Relaxed structures from a DFT study of an O vacancy near the interface of amorphous Al2O3 on β-Ga2O3(-201)

They can include metastable forms and reference structures, such as a clean host or a free molecule. Learned potentials proposed many of the starting structures, and made any amorphous part.

A periodic cell (Al48Ga60O161, charge +2), relaxed in r2SCAN:
269
Lattice="10.5862 0 0 0.3246 10.5813 0 0 0 25.3893" pbc="T T T"
Al 0.426 9.94 0.039
Ga 5.932 8.708 0.189
Ga 7.731 0.2 0.34
Ga 3.624 6.7 0.26
Ga 1.622 4.277 0.385
Ga 9.909 2.112 0.466
O 10.637 5.25 0.692
O 3.297 4.899 0.822
O 5.4 6.967 0.786
O 1.007 2.665 1.035
O 7.581 9.13 1.037
O 4.787 10.025 1.1
O 9.546 0.435 1.186
O 3.929 2.015 1.209
O 8.689 3.36 1.235
O 6.201 4.106 1.23
O 8.262 6.205 1.17
O 6.642 1.446 1.316
O 2.569 7.765 1.298
O 10.478 8.511 1.295
O 1.831 10.472 1.32
Ga 4.316 3.817 2.092
Ga 6.424 5.933 2.06
Ga 2.087 1.649 2.241
Ga 8.663 8.074 2.179
Ga 3.234 9.349 2.159
Ga 9.379 4.989 2.346
Ga 5.09 0.832 2.449
Ga 1.042 7.372 2.377
Ga 7.212 2.917 2.564
Ga 10.83 10.179 2.665
O 2.742 3.256 3.145
O 4.904 5.354 3.139
O 9.912 6.737 3.195
O 7.107 7.399 3.175
O 3.318 0.442 3.283
O 7.715 4.641 3.342
O 5.475 2.56 3.369
O 10.508 3.954 3.443
O 2.049 6.068 3.373
O 4.277 8.228 3.398
O 1.48 8.921 3.45
O 0.613 1.153 3.466
O 9.259 9.468 3.455
O 6.453 10.277 3.533
O 8.347 1.782 3.568
Ga 1.624 4.4 4.048
Ga 3.757 6.542 3.968
Ga 5.971 8.565 4.043
Ga 7.796 0.125 4.165
Ga 10 2.332 4.165
Ga 9.743 6.903 5.105
Ga 3.189 0.551 5.163
Ga 5.37 2.668 5.237
Ga 7.57 4.789 5.201
Ga 1.376 8.989 5.311
O 4.891 0.97 5.72
O 7.085 3.095 5.729
O 9.282 5.221 5.689
O 0.849 7.288 5.695
O 3.08 9.453 5.738
O 4.208 3.868 5.938
O 1.475 4.508 5.905
O 6.404 5.976 5.926
O 3.65 6.628 5.856
O 8.601 8.075 5.925
O 5.851 8.724 5.911
O 7.683 0.284 5.998
O 2.047 1.741 5.952
O 9.867 2.429 5.995
O 10.774 10.206 5.976
Ga 4.846 5.401 6.94
Ga 1.887 6.252 6.948
Ga 0.494 1.165 6.995
Ga 8.096 2.049 7.024
Ga 2.667 3.275 6.97
Ga 10.278 4.17 6.991
Ga 7.051 7.499 6.951
Ga 4.095 8.373 6.955
Ga 9.22 9.608 6.989
Ga 6.249 10.499 6.986
O 2.506 7.806 7.929
O 9.311 0.801 8.003
O 6.535 1.466 8.001
O 0.912 2.922 7.989
O 8.722 3.597 8.004
O 3.089 5.039 7.975
O 0.341 5.684 7.987
O 5.267 7.128 7.968
O 7.457 9.239 7.984
O 4.711 9.905 7.987
O 1.536 0.078 8.205
O 3.714 2.206 8.196
O 5.885 4.332 8.199
O 8.079 6.434 8.198
O 10.265 8.535 8.201
Ga 3.232 0.523 8.76
Ga 5.39 2.663 8.792
Ga 7.564 4.778 8.803
Ga 9.769 6.864 8.789
Ga 1.371 8.979 8.773
Ga 2.973 5.143 9.85
Ga 5.169 7.24 9.84
Ga 9.19 0.907 9.863
Ga 0.786 3.04 9.853
Ga 7.343 9.354 9.851
O 0.303 1.353 10.406
O 2.487 3.461 10.405
O 4.665 5.574 10.429
O 6.857 7.674 10.419
O 9.034 9.801 10.409
O 3.116 0.635 10.62
O 8.029 2.108 10.627
O 10.208 4.232 10.623
O 1.815 6.33 10.643
O 3.995 8.427 10.6
O 1.246 9.086 10.627
O 6.182 10.563 10.606
O 5.286 2.769 10.654
O 7.465 4.888 10.669
O 9.656 6.979 10.654
Ga 1.345 0.269 11.621
Ga 6.474 1.519 11.634
Ga 8.66 3.649 11.648
Ga 2.45 7.855 11.641
Ga 4.631 9.971 11.602
Ga 3.525 2.4 11.662
Ga 5.687 4.518 11.705
Ga 0.253 5.753 11.672
Ga 7.885 6.614 11.707
Ga 10.076 8.726 11.655
O 1.984 1.788 12.647
O 2.87 9.593 12.648
O 10.698 10.276 12.629
O 4.728 1.161 12.713
O 6.923 3.285 12.734
O 4.123 3.94 12.678
O 6.319 6.05 12.703
O 8.521 8.158 12.659
O 7.505 0.445 12.839
O 9.695 2.579 12.841
O 9.108 5.388 12.784
O 0.675 7.514 12.761
O 5.656 8.903 12.829
O 1.286 4.669 12.853
O 3.445 6.827 12.944
Ga 9.208 0.894 13.338
Ga 0.813 2.987 13.373
Ga 5.148 7.251 13.441
Ga 7.349 9.339 13.372
Ga 2.954 5.132 13.457
Al 2.786 9.697 14.409
Al 4.661 1.197 14.51
Al 6.872 3.357 14.52
Al 9.14 5.447 14.608
Al 0.552 7.608 14.564
O 6.291 1.743 15.021
O 4.432 10.141 14.954
O 8.521 3.824 15.142
O 0.188 5.949 15.124
O 2.163 8.193 15.124
O 1.278 0.179 15.153
O 9.065 0.985 15.187
O 0.728 2.849 15.203
O 5.661 4.508 15.212
O 7.249 9.466 15.224
O 2.857 5 15.275
O 8.015 6.64 15.317
O 5.332 7.342 15.293
O 3.519 2.285 15.376
O 9.987 8.727 15.363
Al 6.431 6.045 15.907
Al 1.848 1.657 15.976
Al 7.298 0.605 16.074
Al 4.065 3.882 16.098
Al 5.574 9.005 16.126
Al 9.672 2.672 16.198
Al 10.478 10.313 16.156
Al 8.46 8.275 16.386
Al 1.377 5.162 16.46
Al 2.347 8.268 16.909
O 5.644 0.092 17.068
O 0.095 1.317 17.121
O 7.953 2.11 17.219
O 10.52 4.132 17.168
O 3.955 8.967 17.232
O 8.744 10.142 17.185
O 6.752 8.067 17.316
O 6.921 5.24 17.409
O 1.515 6.779 17.355
O 2.581 0.988 17.529
O 2.726 4.267 17.519
O 1.031 9.375 17.483
O 5.128 3.47 17.636
O 9.309 7.197 17.672
Al 4.045 0.049 17.812
Al 6.97 3.414 18.078
Al 1.056 0.372 18.286
Al 8.216 5.957 18.352
Al 0.304 7.481 18.617
Al 7.83 0.668 18.712
Al 3.938 4.122 18.746
Al 10.248 4.126 18.892
O 8.481 4.255 18.977
Al 6.659 8.336 19.077
O 6.547 2.025 19.296
O 10.709 5.787 19.49
O 4.266 0.266 19.593
O 7.549 9.745 19.644
O 7.524 6.875 19.698
O 9.177 0.777 19.814
O 0.534 2.908 19.829
O 4.48 5.438 19.826
O 2.213 7.84 19.75
O 4.974 8.238 19.76
O 10.33 8.614 19.919
O 1.195 0.164 19.964
O 3.63 2.924 20.044
Al 5.044 1.744 20.147
Al 3.706 7.041 20.184
Al 1.996 3.114 20.803
Al 4.324 9.581 20.787
Al 9.066 9.747 20.818
Al 10.56 1.336 20.864
Al 1.25 9.086 20.882
Al 0.364 5.91 21.221
Al 8.066 6.711 21.355
Al 5.283 5.363 21.532
O 1.723 4.753 21.568
O 9.25 5.384 21.733
O 2.888 9.45 21.847
O 5.254 1.506 21.909
O 1.578 1.89 21.946
O 6.684 3.914 21.877
O 4.142 6.806 21.925
O 8.643 8.242 21.918
O 10.566 10.371 21.905
O 0.869 7.384 22.029
O 6.525 6.464 22.132
O 5.524 9.379 22.064
O 9.42 2.394 22.19
O 7.788 0.167 22.253
Al 8.452 3.873 22.41
O 4.256 4.287 22.586
Al 6.146 0.122 22.706
Al 5.465 3.024 22.791
Al 5.492 7.767 22.896
Al 2.665 4.878 23.086
Al 9.234 0.795 23.19
Al 3.095 9.519 23.632
Al 1.743 1.796 23.68
Al 8.608 8.389 23.674
Al 0.927 7.408 23.769
O 6.907 8.088 24.039
O 3.135 0.679 24.119
O 2.001 3.529 24.067
O 8.243 4.394 24.189
O 2.213 6.208 24.189
O 9.766 7.056 24.186
O 4.276 8.283 24.231
O 0.242 1.087 24.347
O 1.5 9 24.279
O 5.658 2.616 24.442
O 9.383 9.816 24.379
O 5.93 0.052 24.472
O 8.308 1.748 24.648
Al 9.15 5.667 25.112
Al 4.637 1.124 25.182
Al 7.208 3.167 25.31

A periodic cell (Al48Ga60O161, charge +2), relaxed in HSE06:
269
Lattice="10.5862 0 0 0.3246 10.5813 0 0 0 25.3893" pbc="T T T"
Al 0.426 9.925 0.041
Ga 5.928 8.699 0.18
Ga 7.73 0.189 0.34
Ga 3.615 6.682 0.269
Ga 1.616 4.255 0.383
Ga 9.905 2.093 0.468
O 10.631 5.224 0.687
O 3.285 4.884 0.824
O 5.393 6.956 0.772
O 1.005 2.644 1.029
O 7.58 9.118 1.026
O 4.788 10.013 1.103
O 9.546 0.418 1.183
O 3.935 2.001 1.213
O 8.687 3.341 1.237
O 6.203 4.093 1.234
O 8.265 6.188 1.173
O 6.641 1.436 1.315
O 2.569 7.751 1.311
O 10.478 8.5 1.306
O 1.828 10.455 1.33
Ga 6.417 5.926 2.049
Ga 4.311 3.805 2.091
Ga 2.078 1.635 2.248
Ga 8.659 8.069 2.179
Ga 3.238 9.34 2.154
Ga 9.373 4.978 2.347
Ga 5.088 0.824 2.447
Ga 1.041 7.37 2.395
Ga 7.208 2.909 2.565
Ga 10.826 10.166 2.664
O 2.733 3.248 3.138
O 4.896 5.35 3.124
O 9.911 6.726 3.201
O 7.096 7.394 3.159
O 3.315 0.433 3.285
O 7.717 4.625 3.348
O 5.475 2.548 3.373
O 10.505 3.943 3.445
O 2.048 6.058 3.383
O 4.274 8.217 3.403
O 9.249 9.466 3.448
O 0.599 1.145 3.46
O 1.469 8.914 3.462
O 6.449 10.268 3.534
O 8.34 1.774 3.575
Ga 1.619 4.389 4.048
Ga 3.756 6.532 3.97
Ga 5.968 8.556 4.041
Ga 7.79 0.118 4.168
Ga 9.993 2.323 4.168
Ga 9.751 6.881 5.113
Ga 3.195 0.53 5.168
Ga 5.377 2.648 5.242
Ga 7.577 4.767 5.206
Ga 1.38 8.97 5.322
O 4.895 0.952 5.72
O 7.089 3.076 5.733
O 9.287 5.201 5.691
O 0.855 7.27 5.699
O 3.084 9.434 5.74
O 1.484 4.487 5.906
O 6.416 5.95 5.943
O 3.659 6.607 5.858
O 8.612 8.051 5.939
O 5.859 8.701 5.911
O 7.688 0.263 6.002
O 2.056 1.715 5.966
O 9.873 2.41 5.999
O 4.219 3.843 5.956
O 10.783 10.183 5.997
Ga 4.852 5.382 6.947
Ga 0.499 1.147 7.003
Ga 8.1 2.032 7.031
Ga 2.672 3.256 6.974
Ga 10.282 4.151 6.997
Ga 1.892 6.232 6.954
Ga 7.056 7.48 6.955
Ga 4.1 8.354 6.959
Ga 9.223 9.589 6.995
Ga 6.253 10.481 6.991
O 2.505 7.794 7.924
O 9.311 0.787 8.011
O 6.533 1.453 7.997
O 0.914 2.906 7.995
O 8.72 3.585 8.001
O 3.09 5.023 7.983
O 0.339 5.67 7.983
O 5.269 7.112 7.974
O 7.458 9.223 7.99
O 4.71 9.893 7.981
O 1.54 0.06 8.216
O 3.717 2.187 8.208
O 5.889 4.314 8.212
O 8.083 6.417 8.21
O 10.268 8.517 8.213
Ga 3.235 0.506 8.766
Ga 5.392 2.646 8.799
Ga 7.567 4.762 8.809
Ga 9.772 6.847 8.795
Ga 1.374 8.961 8.779
Ga 5.178 7.215 9.847
Ga 9.199 0.883 9.871
Ga 0.796 3.015 9.861
Ga 2.983 5.119 9.859
Ga 7.353 9.329 9.858
O 0.311 1.33 10.409
O 2.496 3.438 10.409
O 4.675 5.55 10.432
O 6.865 7.652 10.423
O 9.042 9.778 10.413
O 3.128 0.608 10.627
O 8.042 2.078 10.647
O 10.222 4.202 10.643
O 4.009 8.396 10.62
O 1.258 9.06 10.634
O 6.195 10.533 10.626
O 5.297 2.742 10.662
O 7.477 4.863 10.677
O 1.83 6.301 10.666
O 9.668 6.953 10.661
Ga 1.353 0.246 11.627
Ga 6.481 1.495 11.645
Ga 4.64 9.946 11.612
Ga 3.534 2.377 11.671
Ga 8.668 3.625 11.657
Ga 5.695 4.495 11.714
Ga 0.261 5.729 11.683
Ga 7.894 6.591 11.715
Ga 2.459 7.83 11.653
Ga 10.085 8.703 11.663
O 1.987 1.77 12.643
O 10.7 10.259 12.626
O 4.734 1.143 12.725
O 6.929 3.267 12.745
O 4.126 3.924 12.676
O 6.323 6.032 12.701
O 8.523 8.142 12.655
O 2.876 9.572 12.658
O 9.116 5.368 12.795
O 0.679 7.495 12.773
O 5.662 8.882 12.843
O 7.512 0.423 12.854
O 9.702 2.557 12.852
O 1.292 4.646 12.868
O 3.454 6.804 12.962
Ga 9.214 0.873 13.346
Ga 0.819 2.964 13.378
Ga 5.157 7.229 13.449
Ga 7.356 9.319 13.38
Ga 2.959 5.109 13.466
Al 2.794 9.674 14.417
Al 4.67 1.175 14.522
Al 6.882 3.335 14.53
Al 9.152 5.425 14.617
Al 0.557 7.589 14.575
O 6.3 1.722 15.031
O 4.437 10.121 14.963
O 0.198 5.931 15.135
O 2.166 8.174 15.134
O 1.286 0.152 15.16
O 9.073 0.963 15.195
O 0.736 2.812 15.205
O 8.532 3.803 15.152
O 5.672 4.485 15.225
O 7.259 9.444 15.231
O 2.863 4.968 15.282
O 8.028 6.615 15.328
O 5.352 7.32 15.299
O 3.529 2.261 15.393
O 9.993 8.707 15.374
Al 6.444 6.022 15.913
Al 1.855 1.627 15.981
Al 7.308 0.582 16.081
Al 4.071 3.86 16.115
Al 5.587 8.983 16.134
Al 9.688 2.647 16.2
Al 10.482 10.292 16.165
Al 8.466 8.258 16.395
Al 1.394 5.147 16.471
Al 2.349 8.255 16.916
O 5.647 0.065 17.072
O 0.102 1.293 17.125
O 7.959 2.086 17.227
O 10.545 4.107 17.171
O 3.96 8.944 17.234
O 8.75 10.124 17.189
O 6.764 8.049 17.324
O 6.924 5.224 17.417
O 1.52 6.766 17.365
O 2.585 0.96 17.532
O 2.75 4.268 17.529
O 1.034 9.357 17.49
O 5.137 3.459 17.652
O 9.313 7.181 17.681
Al 4.049 0.023 17.812
Al 6.979 3.396 18.079
Al 1.061 0.351 18.29
Al 8.215 5.945 18.355
Al 0.304 7.463 18.621
Al 7.836 0.653 18.716
Al 3.952 4.115 18.76
Al 10.257 4.114 18.891
O 8.492 4.244 18.965
Al 6.671 8.324 19.082
O 6.554 2.009 19.297
O 10.714 5.773 19.495
O 4.269 0.256 19.593
O 7.563 9.73 19.646
O 7.529 6.86 19.703
O 9.18 0.76 19.82
O 0.534 2.898 19.836
O 4.485 5.43 19.842
O 2.233 7.835 19.759
O 4.986 8.231 19.762
O 10.344 8.597 19.923
O 1.195 0.153 19.967
Al 5.049 1.733 20.146
O 3.633 2.914 20.051
Al 3.72 7.036 20.194
Al 1.995 3.102 20.806
Al 4.327 9.571 20.786
Al 9.077 9.734 20.821
Al 10.56 1.322 20.868
Al 1.262 9.073 20.876
Al 0.365 5.895 21.225
Al 8.07 6.697 21.358
Al 5.287 5.359 21.547
O 1.725 4.739 21.573
O 9.252 5.369 21.736
O 2.892 9.442 21.847
O 5.27 1.503 21.907
O 1.573 1.881 21.949
O 6.686 3.913 21.889
O 4.155 6.804 21.929
O 8.655 8.225 21.916
O 10.569 10.361 21.905
O 0.875 7.363 22.033
O 6.53 6.46 22.136
O 5.525 9.38 22.062
O 9.412 2.379 22.195
O 7.793 0.142 22.264
Al 8.453 3.861 22.42
O 4.261 4.284 22.596
Al 6.151 0.114 22.71
Al 5.469 3.019 22.794
Al 5.497 7.769 22.891
Al 2.664 4.863 23.09
Al 9.237 0.781 23.192
Al 3.099 9.511 23.631
Al 1.739 1.783 23.68
Al 8.613 8.384 23.668
Al 0.929 7.396 23.769
O 6.91 8.092 24.03
O 3.133 0.672 24.119
O 1.998 3.516 24.066
O 8.248 4.379 24.195
O 2.221 6.199 24.189
O 9.767 7.045 24.188
O 4.283 8.285 24.226
O 0.241 1.075 24.348
O 1.506 8.986 24.283
O 5.662 2.607 24.442
O 9.391 9.802 24.381
O 5.927 0.047 24.473
O 8.31 1.732 24.653
Al 9.152 5.653 25.114
Al 4.64 1.117 25.182
Al 7.212 3.149 25.317

A periodic cell (Al48Ga60O161, charge +1, net moment 1 μB), relaxed in HSE06:
269
Lattice="10.5862 0 0 0.3246 10.5813 0 0 0 25.3893" pbc="T T T"
Al 0.452 9.88 0.05
Ga 5.908 8.642 0.152
Ga 7.722 0.148 0.335
Ga 3.61 6.621 0.26
Ga 9.902 2.038 0.495
Ga 1.619 4.198 0.457
O 3.295 4.824 0.846
O 10.686 5.239 0.793
O 5.388 6.893 0.76
O 7.579 9.064 0.995
O 0.987 2.593 1.083
O 9.544 0.361 1.194
O 3.981 1.956 1.163
O 6.23 4.064 1.233
O 8.287 6.177 1.204
O 4.798 9.859 1.178
O 6.657 1.4 1.313
O 8.706 3.302 1.276
O 2.566 7.678 1.323
O 10.483 8.454 1.319
O 1.832 10.4 1.347
Ga 6.408 5.889 2.049
Ga 4.329 3.744 2.098
Ga 8.643 8.028 2.174
Ga 3.246 9.263 2.155
Ga 2.062 1.559 2.27
Ga 5.088 0.743 2.367
Ga 9.374 4.937 2.394
Ga 1.035 7.299 2.395
Ga 7.211 2.865 2.557
Ga 10.816 10.096 2.669
O 2.734 3.185 3.134
O 4.899 5.297 3.137
O 9.909 6.687 3.231
O 7.079 7.36 3.161
O 3.314 0.401 3.277
O 5.469 2.506 3.352
O 7.714 4.589 3.363
O 2.047 5.998 3.403
O 4.254 8.162 3.444
O 0.586 1.075 3.483
O 10.507 3.891 3.479
O 1.459 8.852 3.47
O 9.229 9.417 3.453
O 6.437 10.238 3.536
O 8.332 1.734 3.588
Ga 3.754 6.473 3.984
Ga 5.952 8.527 4.038
Ga 1.627 4.328 4.06
Ga 7.775 0.078 4.168
Ga 9.987 2.267 4.177
Ga 9.751 6.863 5.129
Ga 3.196 0.514 5.156
Ga 5.37 2.628 5.218
Ga 7.571 4.747 5.215
Ga 1.38 8.949 5.324
O 4.89 0.939 5.723
O 7.078 3.057 5.735
O 9.281 5.184 5.706
O 0.853 7.253 5.72
O 3.079 9.424 5.747
O 1.485 4.463 5.916
O 3.655 6.582 5.872
O 5.856 8.687 5.914
O 7.684 0.244 6.004
O 2.055 1.7 5.963
O 9.868 2.387 6.007
O 4.22 3.826 5.951
O 6.414 5.936 5.95
O 8.611 8.036 5.951
O 10.782 10.164 6.002
Ga 0.498 1.132 7.006
Ga 8.096 2.018 7.03
Ga 2.673 3.239 6.977
Ga 10.282 4.136 7.001
Ga 4.85 5.367 6.953
Ga 1.896 6.218 6.962
Ga 7.052 7.471 6.962
Ga 4.1 8.345 6.959
Ga 9.22 9.578 7.003
Ga 6.25 10.471 6.99
O 2.508 7.784 7.933
O 9.308 0.778 8.013
O 6.532 1.442 8
O 0.913 2.896 7.997
O 8.716 3.574 8.003
O 3.092 5.013 7.988
O 0.34 5.657 7.991
O 5.269 7.109 7.979
O 7.456 9.219 7.995
O 4.71 9.884 7.985
O 1.542 0.052 8.217
O 3.718 2.178 8.207
O 5.89 4.305 8.211
O 8.085 6.41 8.213
O 10.271 8.51 8.217
Ga 3.236 0.498 8.771
Ga 5.393 2.638 8.799
Ga 7.567 4.756 8.812
Ga 9.773 6.84 8.799
Ga 1.376 8.955 8.784
Ga 9.196 0.902 9.874
Ga 0.791 3.034 9.864
Ga 2.981 5.14 9.864
Ga 5.173 7.24 9.851
Ga 7.349 9.351 9.863
O 0.31 1.347 10.403
O 2.493 3.457 10.402
O 4.674 5.573 10.427
O 6.864 7.672 10.419
O 9.041 9.797 10.41
O 3.124 0.628 10.627
O 8.039 2.103 10.639
O 10.217 4.229 10.633
O 4.008 8.427 10.619
O 1.257 9.081 10.636
O 6.191 10.56 10.618
O 5.294 2.762 10.658
O 7.473 4.884 10.675
O 1.829 6.329 10.665
O 9.669 6.979 10.66
Ga 1.352 0.274 11.631
Ga 6.479 1.521 11.648
Ga 4.641 9.975 11.623
Ga 3.532 2.404 11.669
Ga 8.665 3.651 11.659
Ga 5.696 4.524 11.714
Ga 0.257 5.758 11.684
Ga 7.889 6.624 11.716
Ga 2.456 7.864 11.662
Ga 10.083 8.73 11.668
O 1.98 1.807 12.634
O 10.698 10.288 12.622
O 4.732 1.172 12.717
O 6.927 3.297 12.738
O 4.121 3.957 12.66
O 6.317 6.066 12.7
O 8.519 8.175 12.656
O 2.874 9.608 12.663
O 7.517 0.447 12.842
O 9.709 2.579 12.836
O 9.117 5.412 12.778
O 0.68 7.534 12.781
O 5.676 8.911 12.836
O 1.293 4.676 12.855
O 3.46 6.841 12.95
Ga 9.214 0.902 13.349
Ga 0.817 2.998 13.389
Ga 7.361 9.352 13.407
Ga 2.961 5.148 13.454
Ga 5.157 7.27 13.462
Al 2.792 9.735 14.428
Al 4.669 1.213 14.52
Al 6.885 3.381 14.532
Al 9.143 5.489 14.602
Al 0.557 7.647 14.591
O 4.447 10.157 14.942
O 6.298 1.764 15.007
O 8.539 3.871 15.089
O 0.19 5.982 15.119
O 2.161 8.239 15.146
O 1.293 0.235 15.15
O 9.081 0.99 15.187
O 0.733 2.898 15.215
O 5.667 4.527 15.214
O 7.266 9.494 15.249
O 2.875 5.043 15.261
O 8.02 6.674 15.321
O 5.346 7.374 15.307
O 3.527 2.309 15.365
O 9.986 8.761 15.394
Al 6.438 6.067 15.909
Al 1.854 1.706 16
Al 7.31 0.668 16.102
Al 4.057 3.902 16.102
Al 9.65 2.727 16.212
Al 5.568 9.055 16.154
Al 10.492 10.358 16.17
Al 1.368 5.177 16.446
Al 8.457 8.306 16.416
Al 2.342 8.321 16.94
O 5.644 0.127 17.058
O 0.108 1.367 17.123
O 7.981 2.24 17.104
O 10.492 4.178 17.175
O 8.729 10.209 17.225
O 6.752 8.096 17.334
O 3.949 9.044 17.25
O 2.66 4.21 17.435
O 6.924 5.261 17.394
O 1.513 6.806 17.35
O 2.6 1.027 17.537
O 1.03 9.443 17.465
O 5.092 3.537 17.678
O 9.304 7.222 17.71
Al 4.088 0.134 17.895
Al 6.973 3.428 18.084
Al 1.079 0.421 18.276
Al 8.191 5.982 18.355
Al 3.815 4.16 18.724
Al 0.326 7.476 18.669
Al 7.807 0.597 18.782
Al 10.222 4.147 18.901
O 8.467 4.296 18.983
Al 6.629 8.33 19.096
O 6.616 1.948 19.177
O 10.721 5.787 19.531
O 4.35 0.465 19.648
O 4.164 5.604 19.673
O 7.451 6.848 19.712
O 2.108 7.947 19.66
O 4.928 8.386 19.72
O 7.553 9.688 19.688
O 9.143 0.736 19.883
O 0.452 2.92 19.868
O 10.306 8.62 19.933
O 1.169 0.204 19.952
O 3.475 2.976 19.997
Al 3.616 7.223 20.116
Al 5.168 2.073 20.224
Al 1.929 3.112 20.818
Al 9.059 9.666 20.841
Al 4.406 9.754 20.803
Al 10.541 1.309 20.881
O 5.793 3.767 20.921
Al 1.236 9.143 20.859
Al 5.014 5.348 21.333
Al 0.339 5.88 21.268
Al 7.97 6.563 21.371
O 1.661 4.708 21.665
O 9.236 5.292 21.771
O 4.106 6.902 21.808
O 2.924 9.489 21.804
O 8.612 8.095 21.906
O 10.604 10.295 21.917
O 5.337 1.506 21.961
O 1.573 1.864 21.956
O 0.89 7.356 22.027
O 6.417 6.242 22.108
O 5.559 9.366 22.08
O 7.836 0.04 22.31
O 9.526 2.28 22.256
Al 5.616 3.157 22.643
Al 8.629 3.755 22.583
Al 6.178 0.12 22.717
O 4.27 4.398 22.747
Al 5.479 7.695 22.831
Al 9.289 0.686 23.22
Al 2.634 4.799 23.165
Al 8.608 8.336 23.647
Al 3.144 9.502 23.596
Al 1.739 1.744 23.677
Al 0.968 7.394 23.757
O 6.901 8.022 23.996
O 3.166 0.675 24.095
O 1.946 3.466 24.13
O 2.217 6.176 24.22
O 9.814 7.036 24.204
O 4.295 8.243 24.199
O 8.401 4.372 24.289
O 1.554 8.974 24.279
O 0.27 1.005 24.382
O 5.718 2.689 24.361
O 9.414 9.739 24.388
O 5.928 0.062 24.489
O 8.344 1.701 24.667
Al 4.691 1.278 25.033
Al 9.24 5.683 25.184
Al 7.25 3.156 25.293
